Relaxed crystal structures

Cu2CrSe4 (P-42m), relaxed in r2SCAN+rVV10:
{"group": "P-42m", "cell": {"a": 5.37, "c": 5.409}, "sites": [["Cu", "2e", 0.5, 0, 0], ["Cr", "1a", 0, 0, 0], ["Se", "4n", 0.2342, 0.2342, 0.258]]}

CuCr2Se4 (C2/m), relaxed in r2SCAN+rVV10:
{"group": "I2/m", "cell": {"a": 6.266, "b": 3.654, "c": 11.504, "beta": 89.96}, "sites": [["Cu", "2a", 0, 0, 0], ["Cr", "4i", 0.9853, 0, 0.257], ["Se", "4i", 0.3363, 0, 0.3664], ["Se", "4i", 0.3324, 0, 0.8774]]}

CuCrZrSe4 (Cm), relaxed in r2SCAN+rVV10:
{"group": "Im", "cell": {"a": 6.357, "b": 3.726, "c": 12.086, "beta": 89.56}, "sites": [["Cu", "2a", 0, 0, 0], ["Cr", "2a", 0.9702, 0, 0.2562], ["Zr", "2a", 0.003, 0, 0.7491], ["Se", "2a", 0.3046, 0, 0.375], ["Se", "2a", 0.6338, 0, 0.634], ["Se", "2a", 0.3269, 0, 0.8833], ["Se", "2a", 0.6613, 0, 0.1181]]}

CuCrSe2 (P-3m1), relaxed in r2SCAN+rVV10:
{"group": "P-3m1", "cell": {"a": 3.697, "c": 5.841}, "sites": [["Cr", "1a", 0, 0, 0], ["Cu", "1b", 0, 0, 0.5], ["Se", "2d", "1/3", "2/3", 0.2433]]}

CuCrZr2Se4 (P-3m1), relaxed in r2SCAN+rVV10:
{"group": "P-3m1", "cell": {"a": 3.732, "c": 12.743}, "sites": [["Cu", "1a", 0, 0, 0], ["Cr", "1b", 0, 0, 0.5], ["Zr", "2c", 0, 0, 0.2452], ["Se", "2d", "1/3", "2/3", 0.1139], ["Se", "2d", "2/3", "1/3", 0.3783]]}

CuCrTeSe (P3m1), relaxed in r2SCAN+rVV10:
{"group": "P3m1", "cell": {"a": 3.872, "c": 5.965}, "sites": [["Cr", "1a", 0, 0, 0], ["Cu", "1a", 0, 0, 0.4721], ["Se", "1b", "1/3", "2/3", 0.2284], ["Te", "1c", "2/3", "1/3", 0.7367]]}

Cu2Cr4Te3Se3 (P31m), relaxed in r2SCAN+rVV10:
{"group": "P31m", "cell": {"a": 6.72, "c": 6.127}, "sites": [["Cr", "1a", 0, 0, 0.99], ["Cr", "2b", "1/3", "2/3", 0.0046], ["Cr", "1a", 0, 0, 0.4753], ["Cu", "2b", "1/3", "2/3", 0.467], ["Se", "3c", 0.3287, 0, 0.2294], ["Te", "3c", 0.6616, 0, 0.7355]]}

CuMg2CrSe4 (Cmmm), relaxed in r2SCAN+rVV10:
{"group": "Cmmm", "cell": {"a": 10.598, "b": 7.551, "c": 3.763}, "sites": [["Cu", "2a", 0, 0, 0], ["Cr", "2b", 0.5, 0, 0], ["Mg", "4f", 0.25, 0.25, 0.5], ["Se", "4g", 0.2514, 0, 0], ["Se", "4j", 0, 0.2598, 0.5]]}

CuCrSnSe4 (Imma), relaxed in r2SCAN+rVV10:
{"group": "Imma", "cell": {"a": 7.633, "b": 7.499, "c": 10.656}, "sites": [["Cu", "4e", 0, 0.25, 0.1159], ["Cr", "4b", 0, 0, 0.5], ["Sn", "4d", 0.25, 0.25, 0.75], ["Se", "8h", 0, 0.0032, 0.2605], ["Se", "8i", 0.271, 0.25, 0.0012]]}
